Relaxed structures from a DFT study of As on O's site at the inversion domain boundary of the type IDB* on (10-10) in ZnO (P63mc)

They can include metastable forms and reference structures, such as a clean host or a free molecule. Learned potentials proposed many of the starting structures, and made any amorphous part.

A guest at one site (AsO143Zn144, charge -1), relaxed in r2SCAN:
288
Lattice="9.7068 0 0 0 10.4233 0 0 0 33.7427" pbc="T T T"
O 3.292 3.238 0.715
O 9.649 3.238 0.715
Zn 3.29 0.005 0.825
Zn 9.652 0.005 0.825
O 3.284 8.462 0.828
O 9.658 8.462 0.828
Zn 6.471 0.007 0.866
O 6.471 3.22 0.86
Zn 0.04 5.209 0.888
Zn 3.194 5.209 0.889
Zn 6.471 5.191 0.892
O 6.471 8.448 0.854
Zn 1.617 2.511 1.514
O 1.617 0.52 1.693
O 1.617 6.03 1.718
O 4.863 0.658 1.793
O 8.078 0.659 1.793
Zn 4.823 2.651 1.824
Zn 8.119 2.651 1.824
O 4.841 5.817 1.805
O 8.1 5.816 1.805
Zn 4.859 7.79 1.799
Zn 8.083 7.79 1.799
Zn 1.617 7.995 1.776
Zn 4.894 0.001 3.647
Zn 8.047 0.001 3.647
O 4.892 8.459 3.643
O 8.049 8.459 3.643
Zn 1.617 0.19 3.671
O 4.939 3.246 3.693
O 8.003 3.246 3.693
As 1.618 3.285 3.663
Zn 4.813 5.218 3.702
Zn 8.127 5.218 3.702
Zn 1.617 5.584 3.672
O 1.617 8.563 3.668
O 6.47 5.824 4.619
Zn 6.471 7.785 4.602
Zn 3.251 7.992 4.617
Zn 9.69 7.992 4.617
O 3.312 0.508 4.679
O 9.629 0.509 4.678
O 6.471 0.621 4.651
Zn 6.47 2.592 4.669
O 3.295 6.031 4.652
O 9.646 6.031 4.652
Zn 3.448 2.494 4.767
Zn 9.494 2.495 4.766
Zn 3.241 5.203 6.432
Zn 9.7 5.203 6.432
O 6.47 3.221 6.547
Zn 6.471 5.204 6.482
O 0 8.449 6.546
O 3.234 8.449 6.546
O 6.471 8.422 6.486
Zn 6.47 10.4 6.509
O 3.314 3.232 6.623
O 9.627 3.232 6.623
Zn 3.243 10.416 6.567
Zn 9.698 10.416 6.567
O 1.617 0.626 7.434
Zn 1.617 2.659 7.379
O 1.617 5.766 7.395
O 4.854 5.792 7.417
O 8.087 5.793 7.417
Zn 1.617 7.785 7.389
Zn 4.858 7.806 7.394
Zn 8.083 7.806 7.394
O 4.876 0.582 7.47
O 8.065 0.582 7.47
Zn 4.899 2.617 7.512
Zn 8.042 2.616 7.512
Zn 1.617 5.789 9.349
Zn 1.617 0.639 9.386
Zn 4.859 0.582 9.422
Zn 8.082 0.582 9.422
O 1.617 2.657 9.39
Zn 4.851 5.814 9.368
Zn 8.09 5.814 9.367
O 1.617 7.82 9.377
O 4.854 7.846 9.382
O 8.087 7.846 9.382
O 4.868 2.61 9.474
O 8.073 2.61 9.474
O 0.014 0.001 10.314
O 3.221 0.001 10.314
Zn 0.006 3.244 10.296
Zn 3.228 3.244 10.296
O 3.236 5.222 10.3
O 6.471 5.229 10.308
O 9.705 5.222 10.3
Zn 0.008 8.443 10.266
Zn 3.226 8.443 10.266
Zn 6.471 8.432 10.285
O 6.47 10.409 10.346
Zn 6.471 3.253 10.351
Zn 0.003 0.65 12.167
Zn 3.232 0.65 12.167
Zn 6.47 0.652 12.189
O 0.004 2.624 12.187
O 3.231 2.624 12.187
O 6.47 2.623 12.226
Zn 0.001 5.867 12.153
Zn 3.233 5.867 12.153
Zn 6.47 5.864 12.168
O 0 7.839 12.164
O 3.234 7.839 12.164
O 6.47 7.834 12.18
O 1.617 0.021 13.107
O 4.846 0.021 13.109
O 8.095 0.021 13.109
Zn 1.617 3.26 13.097
Zn 4.841 3.259 13.105
Zn 8.1 3.259 13.105
O 1.617 5.237 13.096
O 4.848 5.236 13.098
O 8.093 5.236 13.098
Zn 1.617 8.468 13.079
Zn 4.849 8.468 13.083
Zn 8.092 8.468 13.083
Zn 1.617 0.658 14.96
Zn 4.85 0.657 14.963
Zn 8.091 0.657 14.963
O 1.617 2.634 14.973
O 4.849 2.633 14.98
O 8.092 2.633 14.98
Zn 1.617 5.871 14.952
Zn 4.851 5.871 14.954
Zn 8.09 5.871 14.954
O 1.617 7.846 14.96
O 4.851 7.846 14.963
O 8.09 7.846 14.963
O 0.001 0.029 15.898
O 3.233 0.029 15.898
O 6.47 0.029 15.895
Zn 0.002 3.267 15.893
Zn 3.232 3.267 15.893
Zn 6.47 3.266 15.888
O 0.001 5.243 15.892
O 3.234 5.243 15.892
O 6.47 5.243 15.89
Zn 0.001 8.476 15.882
Zn 3.234 8.476 15.882
Zn 6.47 8.476 15.88
Zn 0 0.661 17.757
Zn 3.234 0.661 17.757
Zn 6.47 0.661 17.755
O 0 2.637 17.762
O 3.234 2.637 17.762
O 6.47 2.637 17.76
Zn 0 5.874 17.752
Zn 3.235 5.874 17.752
Zn 6.47 5.873 17.751
O 0 7.85 17.755
O 3.235 7.85 17.755
O 6.47 7.849 17.753
O 1.617 0.031 18.688
O 4.853 0.032 18.686
O 8.088 0.032 18.686
Zn 1.617 3.269 18.683
Zn 4.853 3.268 18.68
Zn 8.088 3.268 18.68
O 1.617 5.245 18.685
O 4.853 5.245 18.684
O 8.088 5.245 18.684
Zn 1.617 8.479 18.679
Zn 4.853 8.479 18.677
Zn 8.088 8.479 18.677
O 1.617 2.635 20.547
O 4.852 2.635 20.546
O 8.089 2.635 20.546
O 1.617 7.847 20.546
O 4.853 7.847 20.545
O 8.088 7.847 20.545
Zn 1.617 0.658 20.553
Zn 4.853 0.658 20.553
Zn 8.088 0.658 20.553
Zn 1.617 5.871 20.551
Zn 4.853 5.871 20.551
Zn 8.088 5.871 20.551
O -0.001 0.028 21.476
O 3.235 0.028 21.476
O 6.47 0.028 21.476
Zn -0.001 3.268 21.467
Zn 3.235 3.268 21.467
Zn 6.47 3.268 21.466
O -0.001 5.241 21.475
O 3.235 5.241 21.475
O 6.47 5.241 21.474
Zn -0.001 8.479 21.468
Zn 3.235 8.479 21.468
Zn 6.47 8.479 21.468
O 0.001 2.621 23.328
O 3.233 2.621 23.328
O 6.47 2.621 23.328
O 0 7.833 23.331
O 3.234 7.833 23.331
O 6.47 7.834 23.331
Zn 0 0.641 23.357
Zn 3.234 0.641 23.357
Zn 6.471 0.641 23.357
Zn 0.001 5.855 23.356
Zn 3.234 5.855 23.356
Zn 6.471 5.855 23.355
Zn 1.617 3.221 24.242
Zn 4.852 3.222 24.234
Zn 8.089 3.222 24.234
Zn 1.617 8.428 24.248
Zn 4.852 8.427 24.245
Zn 8.089 8.427 24.245
O 1.617 0.033 24.258
O 4.852 0.033 24.254
O 8.089 0.033 24.254
O 1.617 5.249 24.259
O 4.852 5.25 24.255
O 8.089 5.25 24.255
O 1.617 3.171 26.2
O 4.849 3.171 26.191
O 8.092 3.171 26.191
Zn 1.617 5.198 26.235
Zn 4.852 5.198 26.23
Zn 8.089 5.198 26.23
O 1.617 8.381 26.208
O 4.851 8.38 26.204
O 8.09 8.38 26.204
Zn 1.617 10.408 26.232
Zn 4.85 10.407 26.227
Zn 8.091 10.407 26.227
O -0.001 0.588 27.127
O 3.235 0.588 27.127
O 6.47 0.587 27.116
Zn 3.236 2.567 27.111
Zn 6.47 2.565 27.094
Zn 9.705 2.567 27.111
O 3.236 5.8 27.132
O 6.47 5.801 27.125
O 9.705 5.8 27.132
Zn 0 7.778 27.127
Zn 3.235 7.778 27.127
Zn 6.47 7.778 27.119
O 6.471 3.201 28.947
O 3.24 3.196 28.971
O 9.701 3.196 28.971
Zn 3.237 5.169 29.018
Zn 6.471 5.171 29.01
Zn 9.704 5.169 29.018
O -0.001 8.404 28.991
O 3.235 8.404 28.991
O 6.471 8.403 28.982
Zn 3.236 10.377 29.008
Zn 6.471 10.374 28.995
Zn 9.705 10.377 29.008
O 1.617 0.591 29.911
O 4.858 0.593 29.905
O 8.083 0.593 29.905
Zn 1.617 2.568 29.896
Zn 4.868 2.571 29.897
Zn 8.074 2.571 29.897
O 1.617 5.807 29.92
O 4.856 5.807 29.924
O 8.085 5.807 29.924
Zn 1.617 7.783 29.938
Zn 4.855 7.781 29.932
Zn 8.086 7.781 29.932
O 1.617 3.213 31.74
O 4.893 3.219 31.735
O 8.048 3.219 31.735
Zn 1.617 5.191 31.811
Zn 4.859 5.192 31.817
Zn 8.082 5.192 31.817
O 1.617 8.419 31.792
O 4.859 8.419 31.782
O 8.082 8.419 31.782
Zn 1.617 10.395 31.8
Zn 4.868 10.393 31.787
Zn 8.074 10.393 31.787
Zn 3.267 2.592 32.633
Zn 9.675 2.592 32.633
O 3.247 0.615 32.681
O 6.471 0.612 32.721
O 9.695 0.615 32.681
O 3.238 5.82 32.72
O 6.471 5.824 32.746
O 9.704 5.82 32.719
Zn 3.239 7.79 32.736
Zn 6.471 7.801 32.749
Zn 9.702 7.791 32.736
Zn 6.471 2.597 32.754

A guest at one site (AsO143Zn144, charge -1), relaxed in r2SCAN:
288
Lattice="9.7068 0 0 0 10.4233 0 0 0 33.7427" pbc="T T T"
Zn 3.448 10.32 0.717
Zn 9.496 10.32 0.718
O 3.296 3.42 0.828
O 9.647 3.42 0.829
O 3.312 8.329 0.807
O 9.631 8.329 0.807
O 6.472 8.437 0.836
Zn 6.472 10.412 0.811
O 6.472 3.216 0.861
Zn 6.472 5.181 0.874
Zn 3.251 5.383 0.86
Zn 9.693 5.383 0.859
O 4.941 0.635 1.795
O 8.003 0.635 1.795
As 1.619 0.671 1.835
Zn 4.816 2.606 1.781
Zn 8.128 2.606 1.781
Zn 1.618 2.97 1.812
O 4.892 5.846 1.84
O 8.051 5.846 1.84
O 1.618 5.951 1.817
Zn 4.893 7.811 1.836
Zn 8.05 7.811 1.836
Zn 1.618 8.001 1.816
Zn 4.823 0.034 3.662
Zn 8.12 0.034 3.662
O 4.842 3.198 3.679
O 8.101 3.198 3.679
Zn 4.859 5.173 3.685
Zn 8.084 5.173 3.685
Zn 1.618 5.376 3.709
O 4.864 8.463 3.69
O 8.079 8.463 3.69
O 1.618 3.411 3.768
O 1.618 8.325 3.794
Zn 1.618 10.316 3.983
O 6.472 0.599 4.623
Zn 0.042 2.583 4.59
Zn 3.195 2.583 4.59
Zn 6.472 2.567 4.586
O 6.472 5.823 4.631
Zn 6.472 7.802 4.606
O 3.285 5.837 4.658
O 9.659 5.837 4.658
Zn 3.292 7.801 4.65
Zn 9.651 7.801 4.65
O 3.296 0.616 4.774
O 9.648 0.616 4.774
O 3.238 3.197 6.508
O 6.471 3.2 6.481
O 9.705 3.197 6.508
Zn 3.241 5.169 6.502
Zn 6.472 5.179 6.488
Zn 9.702 5.169 6.502
O 3.248 8.416 6.54
O 6.472 8.414 6.497
O 9.695 8.416 6.54
Zn 6.471 10.399 6.477
Zn 3.267 10.393 6.605
Zn 9.676 10.394 6.605
Zn 1.618 2.594 7.397
Zn 4.86 2.592 7.391
Zn 8.083 2.592 7.391
O 1.618 5.777 7.422
O 4.861 5.775 7.433
O 8.083 5.774 7.433
Zn 1.618 7.8 7.397
Zn 4.87 7.799 7.411
Zn 8.073 7.799 7.411
O 1.618 0.564 7.473
O 4.896 0.571 7.477
O 8.047 0.571 7.477
Zn 1.618 0.626 9.421
Zn 4.868 0.627 9.419
Zn 8.075 0.627 9.419
O 1.618 2.651 9.386
O 4.856 2.655 9.382
O 8.087 2.654 9.382
Zn 1.618 5.821 9.377
Zn 4.856 5.816 9.385
Zn 8.087 5.816 9.385
O 4.858 7.847 9.391
O 8.085 7.847 9.391
O 1.618 7.851 9.383
O 3.242 0.018 10.322
O 6.471 0.013 10.345
O 9.701 0.018 10.322
Zn 3.237 3.254 10.276
Zn 6.471 3.253 10.281
Zn 9.706 3.254 10.276
O 0.002 5.232 10.307
O 3.234 5.232 10.308
O 6.471 5.231 10.316
Zn -0.001 8.46 10.272
Zn 3.237 8.46 10.272
Zn 6.471 8.459 10.287
Zn 3.237 0.665 12.175
Zn 6.471 0.667 12.192
Zn 9.706 0.665 12.175
O 0 2.638 12.167
O 3.236 2.638 12.167
O 6.471 2.639 12.173
Zn 0.001 5.878 12.162
Zn 3.235 5.878 12.162
Zn 6.471 5.876 12.169
O 6.471 7.847 12.177
O 0 7.85 12.166
O 3.236 7.85 12.166
O 1.618 0.033 13.102
O 4.851 0.032 13.111
O 8.092 0.032 13.111
Zn 1.618 3.269 13.081
Zn 4.852 3.27 13.085
Zn 8.091 3.27 13.085
O 1.618 5.246 13.096
O 4.851 5.246 13.098
O 8.092 5.246 13.098
Zn 1.618 8.479 13.08
Zn 4.852 8.479 13.085
Zn 8.091 8.479 13.085
Zn 1.618 0.667 14.959
Zn 4.852 0.668 14.966
Zn 8.091 0.668 14.966
O 1.618 2.644 14.958
O 4.853 2.644 14.961
O 8.09 2.644 14.961
Zn 1.618 5.878 14.954
Zn 4.853 5.878 14.956
Zn 8.09 5.878 14.956
O 1.618 7.854 14.957
O 4.853 7.854 14.961
O 8.09 7.854 14.961
O 0.002 0.037 15.893
O 3.234 0.037 15.893
O 6.471 0.037 15.893
Zn 0.001 3.273 15.882
Zn 3.235 3.273 15.882
Zn 6.472 3.274 15.883
O 0.001 5.249 15.889
O 3.235 5.249 15.889
O 6.472 5.25 15.889
Zn 0.001 8.484 15.881
Zn 3.235 8.484 15.881
Zn 6.472 8.484 15.881
O 0 7.853 17.75
O 3.236 7.853 17.75
Zn 0.001 0.667 17.754
Zn 3.236 0.667 17.754
Zn 6.472 0.666 17.755
O 0 2.643 17.751
O 3.236 2.643 17.751
O 6.472 2.643 17.752
Zn 0 5.877 17.752
Zn 3.236 5.877 17.752
Zn 6.472 5.877 17.752
O 6.472 7.854 17.75
O 1.618 0.035 18.679
O 4.853 0.035 18.68
O 8.09 0.035 18.68
Zn 1.618 3.272 18.678
Zn 4.854 3.271 18.679
Zn 8.089 3.271 18.679
O 1.618 5.247 18.68
O 4.854 5.247 18.681
O 8.089 5.247 18.681
Zn 1.618 8.482 18.675
Zn 4.854 8.482 18.676
Zn 8.089 8.482 18.676
Zn 1.618 0.66 20.547
Zn 4.854 0.659 20.549
Zn 8.089 0.659 20.549
O 1.618 2.636 20.542
O 4.854 2.636 20.543
O 8.089 2.636 20.543
O 1.618 7.846 20.538
O 4.854 7.847 20.539
O 8.089 7.847 20.539
Zn 1.618 5.87 20.551
Zn 4.854 5.87 20.551
Zn 8.089 5.87 20.551
O 0.001 0.027 21.465
O 3.235 0.027 21.465
O 6.472 0.027 21.467
Zn 0.001 3.266 21.469
Zn 3.236 3.266 21.469
Zn 6.472 3.266 21.47
O 0.001 5.239 21.472
O 3.236 5.239 21.472
O 6.472 5.238 21.472
Zn 0.001 8.477 21.463
Zn 3.235 8.477 21.463
Zn 6.472 8.477 21.464
Zn 0.003 0.641 23.347
Zn 3.233 0.641 23.347
O 0.002 2.62 23.329
O 3.235 2.62 23.329
O 6.472 2.619 23.331
O 0.002 7.826 23.322
O 3.234 7.826 23.322
O 6.472 7.826 23.323
Zn 6.472 0.64 23.351
Zn 0.002 5.848 23.357
Zn 3.235 5.848 23.357
Zn 6.472 5.847 23.358
O 1.618 0.028 24.243
O 4.851 0.027 24.236
O 8.093 0.027 24.236
Zn 4.852 3.212 24.249
Zn 8.091 3.212 24.249
Zn 1.618 8.423 24.239
Zn 4.852 8.423 24.234
Zn 8.091 8.423 24.234
Zn 1.618 3.213 24.251
O 1.618 5.243 24.258
O 4.853 5.242 24.254
O 8.09 5.242 24.254
O 1.618 3.171 26.208
O 4.849 3.17 26.206
O 8.095 3.17 26.206
Zn 1.618 5.196 26.235
Zn 4.85 5.195 26.231
Zn 8.094 5.195 26.231
O 1.618 8.381 26.196
O 4.849 8.381 26.19
O 8.094 8.381 26.19
Zn 1.618 10.41 26.218
Zn 4.842 10.411 26.21
Zn 8.101 10.411 26.21
O 0.004 0.591 27.112
O 3.232 0.591 27.112
O 6.472 0.596 27.07
Zn 0.003 2.57 27.135
Zn 3.234 2.57 27.135
Zn 6.472 2.572 27.121
O 0.001 5.802 27.13
O 3.236 5.802 27.13
O 6.472 5.798 27.118
Zn 0.002 7.78 27.117
Zn 3.235 7.78 27.117
Zn 6.472 7.774 27.095
Zn 6.472 10.375 28.938
O 0.007 3.199 28.995
O 3.229 3.199 28.995
O 6.472 3.198 28.981
Zn 0.004 5.171 29.017
Zn 3.233 5.171 29.017
Zn 6.472 5.166 29.003
O 0 8.408 28.978
O 3.236 8.408 28.978
O 6.472 8.403 28.954
Zn 0.012 10.384 28.999
Zn 3.225 10.384 28.999
O 4.87 0.607 29.84
O 8.074 0.606 29.84
O 1.618 0.598 29.911
Zn 4.853 2.581 29.937
Zn 8.09 2.581 29.937
O 1.618 5.813 29.922
O 4.858 5.802 29.916
O 8.085 5.802 29.916
Zn 1.618 7.792 29.928
Zn 4.861 7.776 29.904
Zn 8.083 7.775 29.904
Zn 1.618 2.572 29.959
O 4.877 8.422 31.75
O 8.066 8.422 31.75
Zn 4.9 10.397 31.703
Zn 8.044 10.397 31.703
Zn 1.618 0.025 31.832
O 1.618 3.194 31.815
O 4.856 3.21 31.787
O 8.087 3.21 31.787
Zn 1.618 5.166 31.807
Zn 4.858 5.178 31.805
Zn 8.086 5.178 31.805
O 1.618 8.461 31.768
O 3.315 0.626 32.607
O 9.628 0.626 32.608
O 6.472 0.614 32.681
Zn 6.472 2.596 32.745
O 0.001 5.844 32.679
O 3.236 5.844 32.679
O 6.472 5.814 32.736
Zn 3.24 7.81 32.671
Zn 6.472 7.788 32.73
Zn 9.703 7.81 32.671
Zn 3.243 2.598 32.795
Zn 9.701 2.598 32.795

A guest at one site (AsO143Zn144, charge -1), relaxed in r2SCAN:
288
Lattice="9.7068 0 0 0 10.4233 0 0 0 33.7427" pbc="T T T"
Zn 3.279 0.006 0.847
Zn 6.435 0.006 0.847
O 3.278 8.464 0.845
O 6.436 8.464 0.845
Zn 0.003 0.197 0.869
As 0.004 3.29 0.855
O 3.326 3.253 0.89
O 6.387 3.253 0.89
Zn 3.201 5.225 0.903
Zn 6.513 5.225 0.903
Zn 0.004 5.589 0.872
O 0.003 8.569 0.869
O 4.857 0.629 1.849
O 4.857 5.832 1.824
Zn 4.857 7.796 1.81
Zn 1.636 8 1.825
Zn 8.077 7.999 1.824
O 1.698 0.521 1.878
O 8.016 0.521 1.878
Zn 4.857 2.604 1.873
O 1.681 6.036 1.856
O 8.032 6.036 1.856
Zn 1.834 2.51 1.967
Zn 7.88 2.511 1.967
Zn 1.628 5.209 3.631
Zn 8.086 5.21 3.631
O 4.857 3.225 3.748
Zn 4.857 5.208 3.682
O 4.857 8.426 3.692
O 1.621 8.457 3.749
O 8.093 8.457 3.749
Zn 4.857 10.401 3.698
Zn 1.626 0 3.758
Zn 8.087 -0.001 3.758
O 1.701 3.238 3.821
O 8.013 3.238 3.821
Zn 0.003 2.632 4.588
O 0.003 5.804 4.609
O 3.241 5.819 4.637
O 6.473 5.82 4.637
Zn 0.003 7.772 4.613
Zn 3.243 7.785 4.615
Zn 6.471 7.786 4.615
O 0.003 0.648 4.658
O 3.263 0.608 4.679
O 6.451 0.608 4.679
Zn 3.285 2.579 4.721
Zn 6.429 2.579 4.721
O 0.004 3.209 6.513
Zn 0.003 5.185 6.471
Zn 3.238 5.195 6.494
Zn 6.476 5.195 6.494
O 0.003 8.426 6.5
O 3.243 8.414 6.508
O 6.471 8.414 6.508
Zn 0.003 10.406 6.506
Zn 3.247 10.389 6.533
Zn 6.467 10.389 6.533
O 3.254 3.219 6.586
O 6.46 3.219 6.586
O 1.621 0.573 7.437
O 8.093 0.573 7.437
Zn 1.609 2.604 7.413
Zn 8.105 2.604 7.413
O 1.614 5.789 7.415
O 4.857 5.788 7.428
O 8.1 5.789 7.415
Zn 1.618 7.813 7.391
Zn 4.857 7.807 7.405
Zn 8.096 7.813 7.392
O 4.857 0.569 7.464
Zn 4.857 2.602 7.476
Zn 1.62 0.608 9.391
Zn 4.857 0.595 9.417
Zn 8.093 0.608 9.391
O 1.618 2.634 9.396
O 4.857 2.622 9.442
O 8.095 2.635 9.396
Zn 1.619 5.819 9.368
Zn 4.857 5.818 9.381
Zn 8.095 5.818 9.369
O 1.62 7.849 9.374
O 4.857 7.849 9.386
O 8.093 7.849 9.374
O 0.003 0.01 10.311
O 3.23 0.005 10.319
O 6.483 0.005 10.319
Zn 0.003 3.248 10.286
Zn 3.228 3.248 10.294
Zn 6.485 3.248 10.294
O 0.003 5.227 10.3
O 3.235 5.227 10.301
O 6.479 5.227 10.301
Zn 3.235 8.449 10.276
Zn 6.479 8.449 10.276
Zn 0.003 8.454 10.271
Zn 0.003 0.658 12.165
Zn 3.236 0.659 12.171
Zn 6.477 0.659 12.171
O 0.003 2.632 12.172
O 3.235 2.632 12.18
O 6.479 2.631 12.18
Zn 0.003 5.872 12.157
Zn 3.238 5.87 12.16
Zn 6.476 5.87 12.16
O 0.003 7.844 12.161
O 3.238 7.842 12.166
O 6.476 7.842 12.166
O 1.619 0.027 13.099
O 4.857 0.028 13.097
O 8.095 0.027 13.099
Zn 1.618 3.265 13.09
Zn 4.857 3.263 13.085
Zn 8.096 3.265 13.09
O 1.62 5.242 13.092
O 4.857 5.24 13.09
O 8.094 5.242 13.092
Zn 1.62 8.474 13.08
Zn 4.857 8.474 13.079
Zn 8.094 8.474 13.08
Zn 1.621 0.663 14.957
Zn 4.857 0.663 14.956
Zn 8.093 0.663 14.957
O 1.62 2.639 14.962
O 4.857 2.639 14.959
O 8.093 2.639 14.962
Zn 1.621 5.876 14.952
Zn 4.857 5.876 14.95
Zn 8.093 5.876 14.952
O 1.621 7.852 14.955
O 4.857 7.851 14.954
O 8.093 7.852 14.955
O 0.004 0.034 15.888
O 3.239 0.035 15.887
O 6.475 0.035 15.887
Zn 0.004 3.272 15.883
Zn 3.239 3.271 15.88
Zn 6.474 3.271 15.88
O 0.004 5.248 15.884
O 3.239 5.248 15.883
O 6.475 5.248 15.883
Zn 0.004 8.482 15.879
Zn 3.239 8.482 15.878
Zn 6.475 8.482 15.878
O 0.004 2.642 17.748
O 3.239 2.642 17.747
O 6.475 2.642 17.747
Zn 0.004 5.878 17.749
Zn 3.239 5.878 17.748
Zn 6.475 5.878 17.748
O 0.004 7.854 17.747
O 3.239 7.854 17.746
O 6.475 7.854 17.746
Zn 0.004 0.665 17.752
Zn 3.239 0.665 17.751
Zn 6.475 0.665 17.751
O 1.621 0.036 18.677
O 4.857 0.036 18.676
O 8.093 0.036 18.677
Zn 1.621 3.273 18.673
Zn 4.857 3.273 18.672
Zn 8.093 3.273 18.673
O 1.621 5.249 18.675
O 4.857 5.249 18.675
O 8.093 5.249 18.675
Zn 1.621 8.483 18.675
Zn 4.857 8.483 18.674
Zn 8.093 8.483 18.675
Zn 1.62 0.661 20.548
Zn 4.857 0.661 20.548
Zn 8.094 0.661 20.548
O 1.619 2.638 20.533
O 4.857 2.638 20.533
O 8.095 2.638 20.533
Zn 1.62 5.874 20.547
Zn 4.857 5.874 20.547
Zn 8.094 5.874 20.547
O 1.62 7.85 20.537
O 4.857 7.851 20.537
O 8.094 7.85 20.537
O 0.004 0.031 21.469
O 3.239 0.031 21.465
O 6.475 0.031 21.465
Zn 0.004 3.27 21.462
Zn 3.238 3.27 21.455
Zn 6.476 3.27 21.455
O 0.004 5.243 21.469
O 3.239 5.243 21.465
O 6.475 5.243 21.465
Zn 0.004 8.481 21.467
Zn 3.238 8.482 21.464
Zn 6.476 8.482 21.464
O 0.004 2.623 23.32
O 3.236 2.622 23.311
O 6.478 2.622 23.311
O 0.004 7.835 23.326
O 3.236 7.836 23.322
O 6.478 7.836 23.322
Zn 0.004 0.643 23.356
Zn 3.237 0.642 23.351
Zn 6.476 0.642 23.351
Zn 0.004 5.856 23.356
Zn 3.236 5.858 23.35
Zn 6.477 5.858 23.35
O 1.622 0.034 24.25
O 4.857 0.03 24.239
O 8.092 0.034 24.25
Zn 1.623 3.224 24.231
Zn 4.857 3.229 24.213
Zn 8.091 3.224 24.231
O 4.857 5.256 24.243
Zn 1.621 8.428 24.247
Zn 4.857 8.424 24.239
Zn 8.093 8.428 24.247
O 1.622 5.251 24.252
O 8.092 5.251 24.252
O 1.626 3.173 26.184
O 4.857 3.176 26.16
O 8.088 3.173 26.184
Zn 1.624 5.2 26.234
Zn 4.857 5.199 26.225
Zn 8.09 5.2 26.234
O 1.621 8.384 26.204
O 4.857 8.381 26.194
O 8.093 8.384 26.204
Zn 1.622 10.409 26.228
Zn 4.857 10.406 26.215
Zn 8.092 10.409 26.228
O 0.004 0.591 27.116
O 3.245 0.593 27.111
O 6.47 0.593 27.111
Zn 0.004 2.569 27.089
Zn 3.253 2.572 27.09
Zn 6.461 2.572 27.09
O 0.004 5.807 27.123
O 3.243 5.805 27.126
O 6.471 5.805 27.126
Zn 0.004 7.784 27.13
Zn 3.242 7.782 27.124
Zn 6.472 7.782 27.124
O 0.004 3.21 28.94
O 3.28 3.216 28.934
O 6.434 3.216 28.934
Zn 0.004 5.185 29.017
Zn 3.245 5.186 29.023
Zn 6.468 5.186 29.023
O 0.004 8.415 28.992
O 3.246 8.414 28.982
O 6.468 8.414 28.982
Zn 0.004 10.387 29.008
Zn 3.254 10.385 28.995
Zn 6.46 10.385 28.995
Zn 1.653 2.591 29.83
Zn 8.06 2.591 29.83
O 1.633 0.613 29.881
O 4.857 0.61 29.922
O 8.081 0.613 29.881
O 1.624 5.819 29.919
O 4.857 5.823 29.946
O 8.09 5.819 29.919
Zn 1.626 7.789 29.935
Zn 4.857 7.8 29.948
Zn 8.088 7.789 29.935
Zn 4.857 2.596 29.952
O 1.68 3.24 31.654
O 8.034 3.24 31.655
Zn 1.676 0.006 31.769
Zn 4.857 0.008 31.811
Zn 8.037 0.006 31.769
O 4.857 3.222 31.8
Zn 1.58 5.21 31.833
Zn 4.857 5.192 31.836
Zn 8.133 5.21 31.833
O 4.857 8.449 31.797
O 1.67 8.462 31.77
O 8.044 8.462 31.77
Zn 0.003 2.514 32.45
O 0.003 0.523 32.634
O 3.249 0.662 32.736
O 6.464 0.661 32.736
O 3.228 5.82 32.749
O 6.486 5.82 32.748
O 0.003 6.034 32.661
Zn 3.245 7.794 32.744
Zn 6.469 7.794 32.744
Zn 0.003 7.999 32.721
Zn 3.209 2.655 32.766
Zn 6.505 2.654 32.766
